Relaxed structures: amorphous Nb17Ti12Te71 oxide

A learned potential made each cell by melting and quenching, and DFT then relaxed it at 0 K.

A cell of the glass, with its volume free (Nb6O69Te23Ti4), relaxed in r2SCAN+rVV10:
102
Lattice="11.5047 0 0 0 11.5047 0 0 0 11.5047" pbc="T T T"
O 5.579 4.222 0.049
O 0.774 1.154 0.146
O 8.269 3.788 0.322
O 8.001 6.908 0.484
Te 2.438 10.166 0.657
O 6.861 1.699 0.816
O 9.611 1.364 0.883
O 2.956 4.343 1.013
O 4.828 7.139 1.027
Te 5.278 0.753 1.061
Te 0.3 4.93 1.138
Te 6.048 8.742 1.458
Nb 6.726 3.737 1.68
Nb 11.419 1.14 1.8
O 10.192 5.57 1.826
O 0.131 3.227 1.879
O 1.69 9.054 1.888
O 10.72 10.831 2.124
Ti 8.645 6.705 2.22
O 4.471 9.547 2.153
O 6.91 10.571 2.264
O 9.438 8.263 2.424
O 5.274 2.948 2.465
O 6.872 5.393 2.506
O 1.41 5.488 2.676
O 1.461 0.766 2.806
O 6.816 7.76 2.867
Te 8.31 0.111 3.041
O 8.105 3.009 3.007
Te 2.962 4.335 3.114
O 4.181 5.727 3.407
Te 10.736 9.356 3.492
O 10.393 1.654 3.593
Te 9.718 3.414 3.889
Te 3.306 8.825 3.926
O 8.909 5.958 4.056
O 9.156 10.264 4.136
O 3.126 10.761 4.076
Nb 5.978 6.219 4.336
O 7.303 0.442 4.618
O 5.075 8.585 4.572
Te 1.665 0.347 4.817
O 0.281 10.623 4.84
Te 5.391 1.119 4.99
O 2.168 4.455 5.01
O 6.57 4.772 5.066
O 10.113 8.198 5.323
O 7.261 7.398 5.43
O 9.039 3.012 5.597
O 2.513 8.67 5.683
Te 6.567 9.509 5.747
O 11.056 5.393 5.821
Te 9.141 6.687 5.773
Te 1.347 5.826 6.03
O 4.704 6.358 5.968
O 5.245 10.987 5.963
O 3.822 1.547 6.169
O 6.301 2.217 6.204
O 2.196 11.155 6.7
Ti 7.974 2.799 7.066
O 5.564 8.721 7.152
Te 4.706 3.709 7.308
Ti 2.44 9.3 7.416
O 7.45 10.281 7.486
O 1.629 4.8 7.603
Nb 4.882 6.989 7.706
Nb 3.49 0.605 7.943
O 8.576 1.392 7.877
O 6.839 6.342 7.881
O 0.061 2.537 8.108
O 8.775 4.241 8.143
O 3.177 7.663 8.117
O 0.799 9.126 8.116
O 6.438 3.596 8.158
Te 9.37 11.035 8.231
O 3.895 2.552 8.536
O 4.404 5.197 8.489
O 3.669 10.28 8.47
O 5.47 0.58 8.572
Te 0.161 4.237 8.869
O 2.059 0.85 9.147
O 9.798 9.134 9.051
Te 7.509 5.201 9.196
Te 6.235 10.497 9.192
O 10.611 0.338 9.526
O 9.005 6.532 9.46
O 8.043 11.109 9.714
Ti 0.49 1.545 9.803
O 5.326 7.423 9.81
Nb 0.181 8.661 9.887
O 1.413 3.506 10.085
O 1.038 7.135 10.084
O 10.524 3.026 10.488
Te 8.622 8.071 10.525
Te 8.845 2.229 10.924
Te 3.865 7.115 10.916
O 1.006 10.014 10.911
Te 3.866 3.659 10.974
O 3.437 8.967 11.011
O 5.586 11.031 11.169
O 10.324 8.104 11.28
O 4.027 1.822 11.48

A cell of the glass, with its volume free (Nb6O69Te23Ti4), relaxed in r2SCAN+rVV10:
102
Lattice="11.6174 0 0 0 11.6174 0 0 0 11.6174" pbc="T T T"
Te 5.03 4.68 0.069
O 10.393 4.104 0.166
O 0.583 0.389 0.32
O 2.927 10.544 0.331
Te 0.401 5.086 0.601
O 8.503 5.977 0.598
Nb 0.954 10.086 0.78
O 6.735 0.669 0.927
O 9.63 0.927 0.935
Te 9.728 7.956 0.874
Ti 7.978 1.928 1.155
O 10.752 9.589 1.156
O 2.51 5.629 1.45
O 7.327 3.731 1.461
O 3.099 2.24 1.587
O 11.038 6.782 1.624
O 6.197 6.536 1.725
O 5.483 9.908 1.86
O 0.52 4.25 2.323
Nb 7.798 5.369 2.539
O 1.433 10 2.524
Te 4.805 7.441 2.601
Nb 6.492 11.201 2.604
O 9.423 4.392 2.856
O 8.161 10.334 2.899
Te 3.245 0.652 3.026
O 8.226 1.281 3.011
O 5.106 0.936 3.141
Te 2.558 4.711 3.079
Te 9.769 0.119 3.239
O 8.758 7.036 3.23
O 10.936 1.783 3.28
O 4.205 5.849 3.531
Nb 10.698 3.503 3.945
O 11.004 8.929 3.991
O 6.91 5.1 4.06
O 1.597 6.021 4.117
O 5.883 7.91 4.079
O 2.88 1.975 4.312
Nb 10.083 7.299 4.529
Te 1.278 8.792 4.484
O 6.159 10.716 4.619
O 3.109 11.143 4.79
O 10.663 5.53 4.857
O 0.739 3.716 4.993
Te 7.055 9.167 5.129
O 9.577 0.189 5.166
O 9.434 2.976 5.201
Te 6.89 3.368 5.572
O 3.277 7.998 5.568
O 0.414 7.465 5.696
Te 0.92 5.476 5.896
O 9.137 7.561 6.034
O 1.056 9.964 5.984
Te 3.215 0.909 6.115
Te 4.355 6.644 6.204
O 5.002 3.239 6.263
O 2.918 5.328 6.361
O 1.364 1.378 6.472
Ti 9.308 1.467 6.486
O 5.863 8.616 6.544
O 7.562 1.847 6.607
O 7.212 4.614 6.878
O 7.971 9.74 7.18
O 10.638 2.434 7.412
Te 2.226 9.458 7.551
O 2.876 11.197 7.621
Te 9.188 6.152 7.76
Te 0.829 2.533 7.943
O 9.172 0.391 8.103
Te 4.716 3.599 8.141
O 4.255 6.99 8.103
O 3.158 2.614 8.246
O 10.759 7.082 8.329
Te 6.691 8.996 8.411
O 5.874 10.913 8.355
O 7.849 7.252 8.473
O 5.853 2.136 8.572
Te 9.562 10.275 8.607
O 0.697 9.478 8.703
O 0.763 1.25 9.279
O 9.124 5.056 9.431
O 1.71 6.85 9.397
O 3.493 9.195 9.481
Te 6.26 0.623 9.644
Ti 0.25 7.92 9.67
O 8.049 9.861 9.698
Ti 3.449 7.194 9.773
O 10.344 10.995 10.312
O 4.595 0.375 10.448
O 3.989 5.524 10.383
O 6.543 4.69 10.601
O 10.289 7.745 10.711
Te 10.732 1.123 10.944
O 4.379 3.026 10.928
O 8.325 2.545 11.013
Nb 8.559 4.469 11.073
Te 4.4 9.786 11.106
O 1.457 3.432 11.313
O 1.085 8.601 11.279
Te 2.722 2.027 11.354
O 4.083 7.89 11.493

A cell of the glass, with its volume free (Nb4O66Te24Ti4), relaxed in r2SCAN+rVV10:
98
Lattice="11.3614 0 0 0 11.3614 0 0 0 11.3614" pbc="T T T"
O 8.601 6.642 0.152
Te 5.053 7.953 0.243
O 10.798 4.748 0.481
O 3.293 5.426 0.606
O 0.579 9.515 0.672
Ti 1.508 5.137 0.814
O 6.352 11.23 0.996
O 4.2 2.912 1.062
Te 9.077 4.673 1.257
O 5.83 5.111 1.29
O 0.232 0.62 1.53
O 0.893 6.699 1.627
O 1.65 3.611 1.833
Te 2.856 1.993 2.007
O 9.23 2.85 2.043
O 4.842 8.573 1.99
Te 6.279 1.678 2.171
O 2.567 10.2 2.395
Te 0.641 10.441 2.544
O 4.583 0.965 2.599
O 10.228 5.276 2.889
Te 10.891 7.052 2.973
Te 10.614 2.209 3.239
Ti 5.903 5.147 3.187
O 7.33 6.482 3.287
O 6.16 3.389 3.444
Te 4.128 9.78 3.516
O 9.55 0.563 3.56
O 6.927 0.659 3.629
O 4.163 5.767 3.599
O 3.298 2.828 3.729
O 1.073 0.537 3.943
O 0.881 6.963 4.239
O 3.258 8.33 4.401
Te 7.556 7.918 4.528
Te 2.341 4.224 4.606
O 9.837 2.799 4.834
O 9.677 7.039 4.838
O 5.663 8.194 4.777
O 0.887 9.62 4.982
O 3.451 11.088 5.03
Te 8.305 0.941 5.074
O 5.952 5.568 5.201
Ti 4.422 6.764 5.162
O 1.377 2.884 5.538
Ti 1.589 7.972 5.728
O 7.486 10.589 5.665
Te 1.7 11.187 5.691
O 3.757 4.165 5.886
O 11.2 4.876 6.056
O 2.748 6.526 6.069
O 9.911 0.177 6.195
Te 4.989 2.581 6.168
O 8.366 4.821 6.219
O 7.56 7.357 6.358
Te 10.045 6.312 6.571
O 0.199 7.52 6.82
Te 11.158 3.076 6.891
Nb 6.873 5.476 6.953
O 2.383 9.41 6.961
O 6.392 1.153 7.155
O 4.935 6.592 7.249
O 3.642 1.91 7.28
O 5.853 3.781 7.358
Te 6.571 10.674 7.496
Te 10.117 10.509 7.783
O 8.314 9.896 8.057
O 9.845 3.757 8.235
Te 3.507 5.73 8.213
O 0.948 3.781 8.275
O 1.221 1.074 8.683
O 7.557 5.838 8.748
Te 3.363 9.244 8.733
O 2.639 7.304 8.79
O 9.926 0.545 8.968
Nb 3.042 1.575 9.142
O 3.826 11.249 9.104
O 6.647 0.042 9.426
O 10.325 6.111 9.443
O 1.602 9.649 9.449
O 4.71 5.649 9.732
Te 8.729 7.124 9.727
Te 7.817 2.632 9.75
Nb 10.991 4.247 9.791
O 3.812 3.107 9.853
O 10.42 8.821 9.913
O 1.316 5.021 10.341
Te 0.4 0.726 10.482
O 11.134 2.469 10.61
O 8.947 3.914 10.601
Te 0.727 8.331 10.603
O 6.368 3.358 10.665
O 3.601 8.876 10.843
O 6.437 9.002 10.806
O 2.201 1.289 10.98
Te 7.543 10.77 11
O 8.194 1.357 11.095
Nb 4.741 4.377 11.234

A cell of the glass, with its volume free (Nb6O69Te23Ti4), relaxed in r2SCAN+rVV10:
102
Lattice="11.5974 0 0 0 11.5974 0 0 0 11.5974" pbc="T T T"
O 11.572 4.57 0.033
O 2.091 5.777 0.076
O 7.002 9.526 0.26
Nb 8.732 10.53 0.656
O 10.18 0.29 0.93
O 4.673 6.705 0.931
O 11.081 6.905 1.197
O 8.334 4.606 1.368
Te 5.439 1.097 1.625
O 9.59 9.061 1.572
Te 9.773 1.941 1.749
Nb 0.658 5.555 1.703
O 6.853 2.501 1.843
O 3.527 11.438 1.78
O 6.873 7.317 1.85
O 4.198 2.495 2.042
O 4.129 8.952 1.996
Te 2.132 2.199 2.138
O 11.496 2.493 2.092
Te 6.544 4.368 2.097
O 7.893 11.226 2.248
O 1.997 4.061 2.359
O 1.85 6.895 2.495
Nb 5.18 7.502 2.914
O 4.467 5.826 3.248
O 5.706 0.484 3.347
O 11.264 5.229 3.29
O 1.803 9.538 3.325
Te 9.37 7.913 3.375
Te 3.649 10.14 3.453
O 5.786 9.451 3.7
O 2.142 1.679 3.939
O 7.099 4.424 3.866
Ti 7.086 10.669 3.864
O 11.014 8.384 4.052
O 8.451 9.399 4.121
Te 1.751 7.719 4.21
O 3.682 8.164 4.325
O 6.391 7.116 4.411
O 9.903 3.149 4.6
Te 3.741 4.504 4.623
Te 11.563 3.976 4.829
O 2.387 5.731 5.001
O 8.962 6.618 5.122
Ti 6.842 5.684 5.445
O 6.967 11.431 5.598
O 4.335 0.901 5.662
O 5.13 5.075 5.811
Te 8.254 2.68 5.911
Te 2.627 1.523 6.129
O 2.874 3.371 6.157
O 11.048 5.106 6.219
O 8.024 4.471 6.377
O 0.151 2.395 6.597
Ti 5.861 0.647 6.743
O 0.002 7.493 6.687
Te 11.23 9.381 6.664
O 6.467 2.349 6.779
Te 9.81 6.638 6.826
O 9.404 8.619 6.838
O 1.842 9.431 6.831
Te 6.359 8.523 6.882
O 6.954 6.756 7.092
O 4.537 8.136 7.219
O 9.21 2.318 7.528
O 4.944 10.827 7.855
O 3.533 1.651 8.02
Nb 3.001 8.907 8.209
Nb 11.259 2.408 8.324
O 7.169 0.454 8.368
O 11.239 9.591 8.526
O 6.845 8.984 8.679
O 1.028 0.972 8.798
O 2.259 7.498 8.933
O 1.425 3.344 9.078
O 10.666 4.135 9.087
O 10.179 1.075 9.339
Nb 8.33 1.372 9.474
Te 5.483 4.549 9.503
Te 5.773 10.461 9.541
Te 2.587 1.901 9.619
O 2.112 10.243 9.558
O 7.657 3.155 9.825
O 4.428 9.123 9.836
Te 0.415 5.322 9.914
O 4.304 6.015 9.918
O 10.763 6.745 10.088
Te 0.231 10.608 10.119
O 4.488 3.216 10.27
O 4.19 0.08 10.717
O 9.567 9.642 10.75
O 7.931 0.368 10.971
Te 8.656 4.436 11.025
O 6.65 5.05 11.004
Te 3.363 7.076 11.243
O 0.418 9.002 11.186
O 8.599 7.125 11.378
Ti 10.401 8.043 11.435
O 1.487 0.032 11.594
O 9.456 2.69 11.563
Te 6.83 7.653 11.55
Te 2.992 10.5 11.595

A cell of the glass, with its volume free (Nb6O69Te23Ti4), relaxed in r2SCAN+rVV10:
102
Lattice="11.6074 0 0 0 11.6074 0 0 0 11.6074" pbc="T T T"
Te 7.755 3.06 0.176
O 3.985 6.557 0.162
O 1.879 5.184 0.404
Te 3.664 4.564 0.569
Ti 10.755 1.717 0.702
O 10.855 5.695 0.802
Te 11.263 9.733 0.834
O 3.053 2.612 0.894
O 10.651 11.531 0.851
O 7.623 8.93 1.317
O 1.416 7.52 1.521
Te 2.202 1.25 1.847
Te 5.463 9.803 1.795
O 9.542 2.618 1.91
O 0.52 2.118 1.977
O 3.768 10.741 2.103
Nb 0.405 5.942 2.223
O 6.417 11.37 2.169
O 10.167 9.223 2.26
O 7.567 4.741 2.377
Te 8.335 7.501 2.382
O 1.02 10.27 2.557
O 5.798 2.655 2.688
O 1.869 4.891 3.054
Te 2.58 9.365 3.092
Te 5.953 4.508 3.23
O 6.688 7.145 3.241
O 11.154 6.991 3.401
Ti 6.284 1.057 3.478
O 11.08 4.323 3.493
O 2.75 1.635 3.63
Te 9.537 3.18 3.731
O 5.433 9.355 3.811
O 7.887 1.249 4.211
O 8.843 8.242 4.157
Te 10.626 8.998 4.345
O 10.456 1.712 4.413
Te 1.332 3.758 4.496
O 4.476 6.568 4.604
O 2.79 10.581 4.576
O 5.104 0.596 4.744
O 1.828 8.382 4.749
O 9.657 10.626 4.785
O 6.591 3.919 4.934
Nb 5.671 7.824 4.959
O 3.266 4.044 5.099
Nb 3.341 0.81 5.488
Nb 9.114 0.573 5.696
O 1.1 5.121 5.813
O 6.869 6.461 5.943
O 1.414 1.231 6.051
O 4.299 8.59 6.211
Nb 2.544 9.293 6.245
O 10.481 8.316 6.327
O 9.078 2.484 6.4
Te 3.054 5.398 6.432
Ti 6.634 4.67 6.599
O 7.674 11.593 6.69
O 4.009 2.006 6.756
O 6.863 8.754 6.757
O 0.828 10.243 6.763
O 3.313 11.073 6.843
O 8.66 4.994 7.039
O 10.458 0.337 7.145
O 4.906 4.804 7.077
Te 8.144 7.373 7.351
O 1.689 7.956 7.476
Te 5.946 10.503 7.489
Te 0.656 0.501 7.615
O 6.974 3.262 7.855
O 2.653 4.116 7.879
Te 11.501 8.439 7.929
Te 8.886 3.39 8.009
O 0.116 2.483 8.214
O 10.955 6.64 8.308
Te 4.104 2.914 8.511
O 6.927 6.342 8.547
O 5.672 0.512 8.811
O 4.577 9.548 8.781
O 7.24 10.265 8.911
O 8.743 8.308 9.049
O 2.656 1.88 9.199
Te 7.46 0.57 9.625
Te 1.035 3.219 9.693
O 10.944 4.423 9.882
Te 3.787 10.46 10.233
Te 10.706 6.23 10.329
O 4.019 4.163 10.4
O 7.784 4.375 10.425
O 0.866 6.982 10.379
Te 6.587 6.28 10.473
O 6.289 8.228 10.468
Nb 8.013 9.06 10.662
O 6.589 1.784 10.891
O 0.346 1.901 10.895
O 2.874 8.959 10.992
O 9.273 2.17 11.094
O 7.973 10.985 11.067
O 9.919 8.995 11.249
O 8.158 6.883 11.301
O 5.223 10.633 11.399
Ti 2.308 7.233 11.545

A cell of the glass, with its volume free (Nb6O67Te23Ti3), relaxed in r2SCAN+rVV10:
99
Lattice="11.5354 0 0 0 11.5354 0 0 0 11.5354" pbc="T T T"
O 2.613 2.35 0.122
O 0.799 8.432 0.267
O 11.101 10.877 0.262
Te 8.713 9.606 0.375
O 5.106 3.171 0.46
O 6.95 8.98 0.718
Te 7.865 1.872 0.848
O 9.726 1.561 0.937
O 0.53 3.846 0.887
Te 1.129 10.163 1.048
O 4.844 0.652 1.129
O 2.985 5.888 1.126
O 7.444 11.462 1.091
O 8.45 3.898 1.266
Nb 5.759 10.463 1.255
Ti 4.563 4.74 1.355
O 3.986 9.429 1.489
Ti 1.762 2.758 1.726
Te 1.435 6.585 2.031
O 1.237 0.997 2.172
O 9.13 8.938 2.261
O 3.269 3.635 2.473
O 9.263 6.106 2.494
Te 9.7 4.284 2.554
O 7.349 1.862 2.71
O 5.691 4.932 2.74
O 2.255 8.103 2.776
O 4.967 7.336 3.02
O 5.734 10.134 3.12
Te 4.017 8.905 3.313
O 11.359 7.792 3.523
O 1.061 3.028 3.559
Nb 9.453 7.741 3.629
O 10.113 1.629 3.712
O 1.708 5.666 3.652
Nb 0.287 1.113 3.92
Te 4.558 1.523 3.92
O 8.523 3.701 4.123
O 0.254 10.763 4.074
Ti 2.398 4.128 4.363
Nb 5.545 5.945 4.412
O 7.632 7.894 4.415
Te 8.028 1.788 4.562
O 3.936 0.021 4.851
O 6.084 1.962 4.98
O 3.494 2.609 5.005
O 4.014 5.201 4.985
O 9.511 6.163 5.072
Te 0.361 9.042 5.163
O 10.007 8.969 5.222
O 6.919 5.243 5.442
O 5.371 7.607 5.615
O 0.792 1.548 5.707
Te 6.758 8.832 5.828
O 1.55 4.206 6.011
Nb 8.824 4.794 5.99
O 10.458 3.818 6.12
O 7.986 2.784 6.419
O 0.306 7.284 6.547
O 4.956 9.905 6.684
O 0.419 10.278 6.819
Te 3.532 11.031 6.879
Te 0.451 2.95 7.019
O 10.048 1.242 7.218
O 7.588 7.974 7.366
O 4.639 0.961 7.581
Te 4.198 2.871 7.593
Te 1.56 6.388 7.558
O 7.656 0.276 7.747
O 8.566 5.34 7.812
O 2.416 2.512 7.937
Te 8.574 1.891 8.169
Te 10.696 10.754 8.155
O 0.51 4.984 8.303
O 6.192 5.704 8.689
O 3.253 10.233 8.745
Te 8.025 6.837 8.838
O 9.95 7.301 8.754
O 0.301 0.437 9.071
Te 6.523 10.866 9.13
O 1.406 7.302 9.22
O 4.602 3.229 9.388
O 11.37 9.465 9.454
O 4.88 7.917 9.558
Te 4.68 6.035 9.724
O 7.929 9.845 9.856
O 9.412 0.823 9.96
O 10.865 3.227 9.97
O 6.537 0.917 10.11
Nb 11.124 7.758 10.171
Te 3.443 9.273 10.337
Te 0.724 4.381 10.464
Te 11.043 1.192 10.846
O 5.001 10.258 10.839
O 11.259 5.886 10.917
Te 4.327 1.704 11.056
O 2.292 10.799 11.238
O 9.535 7.987 11.275
O 5.35 5.794 11.455
